Relaxed structures from a DFT study of the aqueous equilibrium [NiCl2(H2O)4] ⇌ [NiCl2(OH)(H2O)3]⁻ + H⁺

They can include metastable forms and fragments. Learned potentials proposed many of the starting structures.

A dissolved species (2 Cl, 8 H, 1 Ni and 4 O atoms, triplet), relaxed in B3LYP-D4 in a continuum of water:
15
pbc="F F F"
Ni -0.035 0.131 0.096
Cl 2.24 0.753 -0.279
Cl -2.297 -0.539 0.442
O 0.598 -1.851 0.515
O 0.172 0.628 2.146
O -0.242 -0.301 -1.973
O -0.662 2.122 -0.271
H 1.407 -2.076 0.027
H -0.066 -2.504 0.235
H 1.1 0.542 2.421
H -0.325 0.019 2.716
H -0.866 -1.03 -2.126
H 0.6 -0.59 -2.363
H -0.078 2.56 -0.912
H -1.545 2.136 -0.674

A dissolved species (2 Cl, 6 H, 1 Ni and 3 O atoms, triplet), relaxed in B3LYP-D4 in a continuum of water:
12
pbc="F F F"
Ni -0.317 0.451 0.031
Cl 0.913 1.844 -1.366
Cl -1.887 -0.367 1.54
O 0.84 1.094 1.649
O 0.713 -1.304 -0.31
O -1.697 0.164 -1.512
H 0.818 0.486 2.406
H 0.711 -1.902 0.457
H -2.231 -0.642 -1.416
H 1.651 -1.162 -0.521
H 1.779 1.225 1.436
H -1.293 0.115 -2.395

A dissolved species (2 Cl, 8 H, 1 Ni and 4 O atoms, triplet), relaxed in B3LYP-D4 in a continuum of water:
15
pbc="F F F"
Ni 0.09 0.066 0.038
Cl 0.563 -1.428 1.838
Cl -0.411 1.538 -1.774
O -1.182 1.192 1.306
O -1.517 -1.19 -0.553
O 1.407 -1.032 -1.211
O 1.698 1.319 0.617
H -2.234 -0.684 -0.969
H 2.042 1.806 -0.15
H -1.923 1.584 0.815
H 1.118 -1.002 -2.138
H -1.589 0.633 1.988
H -1.92 -1.634 0.212
H 2.448 0.804 0.954
H 1.411 -1.974 -0.971

A dissolved species (2 Cl, 8 H, 1 Ni and 4 O atoms, triplet), relaxed in B3LYP-D4 in a continuum of water:
15
pbc="F F F"
Ni -0.236 0.031 -0.261
Cl -2.613 0.219 -0.121
Cl 0.103 0.12 -2.622
O -0.356 -2.085 -0.299
O 0.004 2.132 -0.105
O -0.228 -0.036 1.873
O 1.881 -0.191 -0.075
H -1.291 -2.33 -0.194
H -0.122 -2.386 -1.194
H 0.191 2.468 -0.998
H -0.853 2.526 0.132
H -1.162 -0.047 2.146
H 0.146 -0.863 2.219
H 2.285 0.508 0.466
H 2.25 -0.066 -0.966

A dissolved species with 12 outer waters (2 Cl, 32 H, 1 Ni and 16 O atoms, triplet), relaxed in B3LYP-D4 in a continuum of water:
51
pbc="F F F"
Ni -1.061 0.018 -0.358
Cl -3.318 -0.355 0.582
Cl -1.757 -0.489 -2.651
O -0.524 -1.993 -0.005
O -1.484 2.048 -0.542
O -0.23 0.494 1.569
O 0.937 0.355 -1.055
H -1.209 -2.53 0.473
H -0.288 -2.48 -0.834
H -0.963 2.557 -1.221
H -2.428 2.198 -0.776
H -0.905 0.515 2.293
H 0.381 -0.241 1.832
H 1.388 1.021 -0.482
H 0.95 0.724 -1.971
O 0.653 1.182 -3.65
H -0.16 0.627 -3.639
H 1.218 0.824 -4.353
O -2.127 0.135 3.504
H -2.759 -0.039 2.779
H -1.75 -0.749 3.716
O -2.354 -3.235 1.571
H -1.894 -3.013 2.414
H -2.964 -2.486 1.425
O -0.12 3.524 -2.347
H 0.283 2.832 -2.909
H 0.614 3.892 -1.8
O 1.754 4.502 -0.579
H 2.649 4.645 -0.921
H 1.822 3.697 -0.013
O 0.273 -2.981 -2.41
H -0.234 -2.24 -2.799
H 1.174 -2.62 -2.255
O 3.756 -2.017 1.044
H 3.447 -1.927 0.11
H 4.35 -1.264 1.184
O 1.215 -1.761 2.069
H 0.729 -2.02 1.251
H 2.171 -1.828 1.831
O -0.867 -2.352 3.759
H 0.005 -2.219 3.318
H -0.69 -2.854 4.568
O 1.816 2.139 0.835
H 1.052 1.743 1.316
H 2.602 1.912 1.354
O 2.635 -1.758 -1.483
H 3.277 -1.473 -2.152
H 2.071 -0.964 -1.311
O -4.198 2.164 -1.109
H -4.242 1.332 -0.592
H -4.693 2.809 -0.58

A dissolved species (2 Cl, 7 H, 1 Ni and 4 O atoms, charge -1, triplet), relaxed in B3LYP-D4 in a continuum of water:
14
pbc="F F F"
Ni -0.111 0.074 0.37
Cl -0.613 -1.299 2.288
Cl -1.354 2.076 0.88
O 0.606 1.059 -1.534
O -1.899 -0.649 -0.591
O 1.71 0.827 0.797
O 0.852 -1.7 -0.424
H 1.311 1.243 -0.85
H 0.103 1.886 -1.601
H -2.25 -1.358 -0.025
H -2.519 0.091 -0.467
H 1.579 1.607 1.354
H 0.78 -2.308 0.333
H 1.805 -1.549 -0.531

A dissolved species (2 Cl, 5 H, 1 Ni and 3 O atoms, charge -1, triplet), relaxed in B3LYP-D4 in a continuum of water:
11
pbc="F F F"
Ni -0.359 0.022 -0.28
Cl -0.505 0.46 -2.575
Cl -1.523 -0.579 1.67
O 1.492 0.433 0.255
O -0.649 2.13 0.258
O -0.097 -2.046 -0.721
H 1.649 0.051 1.131
H -1.109 2.112 1.115
H 0.583 -2.18 -1.402
H 0.215 -2.537 0.056
H 0.302 2.134 0.492

A dissolved species (2 Cl, 7 H, 1 Ni and 4 O atoms, charge -1, triplet), relaxed in B3LYP-D4 in a continuum of water:
14
pbc="F F F"
Ni -0.283 0.005 -0.101
Cl -1.489 -0.794 -2.025
Cl -1.807 1.783 0.556
O 0.772 1.431 -1.303
O -1.055 -1.614 1.194
O 0.829 0.689 1.637
O 1.102 -1.468 -0.238
H 0.963 -1.89 -1.097
H 1.732 0.963 1.411
H 0.614 1.174 -2.228
H -0.224 -2.002 0.803
H 0.358 1.511 1.863
H 0.271 2.258 -1.192
H -1.784 -2.045 0.719

A dissolved species (2 Cl, 7 H, 1 Ni and 4 O atoms, charge -1, triplet), relaxed in B3LYP-D4 in a continuum of water:
14
pbc="F F F"
Ni -0.264 0.193 -0.357
Cl -2.323 -0.32 -1.482
Cl 0.809 1.579 -2.03
O 0.575 -1.548 -1.301
O 1.65 0.358 0.674
O -1.034 1.527 0.936
O -0.892 -1.011 1.473
H -0.187 -1.916 -1.782
H -0.12 -1.202 2.029
H 2.109 0.967 0.067
H -1.903 1.792 0.603
H -1.132 -0.063 1.672
H 1.167 -1.219 -1.999
H 1.546 0.863 1.497

A dissolved species (2 Cl, 3 H, 1 Ni and 2 O atoms, charge -1, triplet), relaxed in B3LYP-D4 in a continuum of water:
8
pbc="F F F"
Ni -0.629 -0.218 -0.151
Cl 0.101 -1.559 -1.865
Cl -1.969 -0.433 1.704
O -1.054 1.461 -0.958
O 1.173 0.001 0.832
H -0.624 1.522 -1.823
H 1.878 -0.57 0.48
H 1.124 -0.203 1.781

A dissolved species (2 Cl, 3 H, 1 Ni and 2 O atoms, charge -1, triplet), relaxed in B3LYP-D4 in a continuum of water:
8
pbc="F F F"
Ni 0.368 0.624 -0.257
Cl -0.655 1.801 -1.945
Cl 1.569 1.114 1.637
O 1.276 -0.85 -1.077
O -1.324 -0.107 0.668
H 1.852 -1.274 -0.425
H -1.133 -0.779 1.344
H -1.952 -0.527 0.056

A dissolved species (2 Cl, 1 H, 1 Ni and 1 O atoms, charge -1, triplet), relaxed in B3LYP-D4 in a continuum of water:
5
pbc="F F F"
Ni 0.383 0.388 -0.003
Cl -0.055 1.967 -1.501
Cl 1.881 -1.137 -0.656
O -0.876 -0.201 1.207
H -1.333 -1.017 0.953

A dissolved species (2 Cl, 3 H, 1 Ni and 2 O atoms, charge -1, triplet), relaxed in B3LYP-D4 in a continuum of water:
8
pbc="F F F"
Ni -0.739 -0.078 0.218
Cl -0.937 -2.323 -0.221
Cl -1.565 1.408 1.761
O -0.813 0.79 -1.489
O 1.234 -0.101 0.821
H 1.641 0.781 0.864
H -0.625 0.142 -2.183
H 1.805 -0.619 0.23

A dissolved species (2 Cl, 7 H, 1 Ni and 4 O atoms, charge -1, triplet), relaxed in B3LYP-D4 in a continuum of water:
14
pbc="F F F"
Ni 0.053 0.327 -0.202
Cl 0.398 0.809 -2.543
Cl -0.818 2.423 0.596
O 1.894 0.523 0.596
O -0.091 -0.476 1.912
O -1.975 -0.228 -0.664
O 0.563 -1.713 -0.728
H 1.407 -1.951 -0.308
H -0.552 0.216 2.412
H -2.036 -0.182 -1.634
H 2.029 1.462 0.786
H 0.778 -1.614 -1.672
H 0.842 -0.132 1.802
H -2.492 0.535 -0.353

A dissolved species (2 Cl, 5 H, 1 Ni and 3 O atoms, charge -1, triplet), relaxed in B3LYP-D4 in a continuum of water:
11
pbc="F F F"
Ni -0.018 -0.172 -0.252
Cl 1.032 0.498 -2.257
Cl -1.326 -1.665 1.023
O 1.677 -1.418 0.139
O -1.834 0.696 -0.983
O 0.418 1.244 1.036
H 1.718 -1.663 1.078
H 2.505 -0.943 -0.042
H -2.47 0.823 -0.26
H -1.677 1.581 -1.35
H -0.025 1.02 1.867

A dissolved species (2 Cl, 7 H, 1 Ni and 4 O atoms, charge -1, triplet), relaxed in B3LYP-D4 in a continuum of water:
14
pbc="F F F"
Ni 0.066 0.32 -0.222
Cl 0.646 0.689 -2.534
Cl -0.989 2.413 0.34
O 1.794 0.664 0.758
O -0.279 -0.37 1.911
O -1.882 -0.352 -0.847
O 0.71 -1.723 -0.548
H 1.488 -1.922 -0.002
H -0.83 0.32 2.314
H -1.846 -0.421 -1.817
H 1.867 1.618 0.898
H 1.049 -1.688 -1.46
H 0.642 0.02 1.888
H -2.436 0.431 -0.679

A dissolved species (2 Cl, 7 H, 1 Ni and 4 O atoms, charge -1, triplet), relaxed in B3LYP-D4 in a continuum of water:
14
pbc="F F F"
Ni 0.168 -0.167 -0.331
Cl -1.478 -0.219 -2.11
Cl 1.762 -1.707 -1.278
O 1.383 0.279 1.229
O 1.263 1.659 -0.96
O -0.809 -1.837 0.6
O -1.288 1.15 0.614
H 2.123 -0.343 1.181
H 0.692 2.439 -0.878
H 1.606 1.48 -0.04
H -1.584 -2.02 0.041
H -0.202 -2.576 0.422
H -1.575 0.818 1.48
H -2.06 1.045 0.03

A dissolved species with 12 outer waters (2 Cl, 31 H, 1 Ni and 16 O atoms, charge -1, triplet), relaxed in B3LYP-D4 in a continuum of water:
50
pbc="F F F"
Ni -1.069 -0.105 0.3
Cl -1.702 -2.07 1.745
Cl -2.425 1.503 1.637
O -0.54 1.478 -1.052
O -2.755 -0.601 -0.871
O 0.577 0.247 1.402
O -0.012 -1.308 -1.127
H 0.219 2.031 -0.756
H -1.283 2.11 -1.162
H -3.554 -0.771 -0.328
H -3.021 0.003 -1.604
H 0.316 0.907 2.06
H -0.103 -2.273 -0.937
H 0.966 -1.16 -1.176
O -4.667 -1.438 0.982
H -5.116 -2.243 0.679
H -3.827 -1.758 1.385
O 1.567 3.111 -0.26
H 1.988 3.679 -0.922
H 2.246 2.444 0.014
O 4.189 -0.202 2.775
H 4.92 -0.8 2.557
H 3.39 -0.783 2.826
O 2.697 -1.079 -1.23
H 3.14 -0.914 -2.075
H 2.898 -0.297 -0.642
O -3.202 0.998 -3.054
H -3.02 1.826 -2.57
H -2.329 0.646 -3.346
O 2.498 -3.277 0.528
H 2.278 -2.745 1.332
H 2.672 -2.594 -0.155
O -0.087 -3.911 -0.24
H -0.628 -3.546 0.492
H 0.848 -3.794 0.064
O 1.846 -1.624 2.632
H 1.324 -1.998 3.356
H 1.255 -0.917 2.182
O -0.215 3.829 1.79
H -0.881 3.113 1.735
H 0.429 3.62 1.081
O 2.894 0.916 0.52
H 1.962 0.665 0.872
H 3.497 0.67 1.254
O -2.862 3.022 -1.078
H -2.734 3.979 -0.991
H -2.924 2.678 -0.158
O -0.913 -0.469 -3.654
H -0.602 -0.774 -2.769
H -0.144 -0.027 -4.044

A dissolved species with 12 outer waters (2 Cl, 31 H, 1 Ni and 16 O atoms, charge -1, triplet), relaxed in B3LYP-D4 in a continuum of water:
50
pbc="F F F"
Ni -1.119 0.395 -0.007
Cl -1.855 -1.271 1.711
Cl -2.175 2.274 1.22
O -0.474 1.669 -1.661
O -2.892 0.21 -1.159
O 0.669 0.836 0.799
O -0.305 -1.217 -1.129
H 0.343 2.044 -1.292
H -1.093 2.44 -1.759
H -3.616 -0.282 -0.706
H -2.705 -0.274 -1.995
H 0.524 1.595 1.381
H -0.3 -2.087 -0.662
H 0.631 -1.077 -1.437
O 2.163 -0.815 -2.146
H 1.751 -0.397 -2.932
H 2.521 -0.057 -1.611
O -1.889 -1.229 -3.35
H -1.368 -0.627 -3.912
H -1.269 -1.397 -2.6
O 0.427 0.471 -3.999
H 0.078 0.979 -3.23
H 0.713 1.139 -4.639
O -0.141 -3.568 0.294
H -0.587 -3.08 1.014
H 0.821 -3.371 0.399
O 2.487 -2.714 0.327
H 2.363 -2.045 1.047
H 2.462 -2.196 -0.495
O 2.074 -0.788 2.215
H 1.558 -0.884 3.042
H 1.496 -0.156 1.654
O -4.707 -1.135 0.419
H -5.001 -1.993 0.076
H -3.934 -1.343 0.988
O 4.531 0.206 1.596
H 5.078 -0.553 1.343
H 3.693 -0.191 1.945
O -2.298 3.667 -1.586
H -1.926 4.562 -1.606
H -2.394 3.453 -0.631
O 2.917 1.222 -0.531
H 2.048 1.132 -0.028
H 3.59 0.91 0.109
O -0.405 2.104 3.887
H -0.996 2.177 3.105
H -0.897 2.525 4.608
O 0.05 -0.64 4.215
H -0.07 0.337 4.181
H -0.574 -0.955 3.529
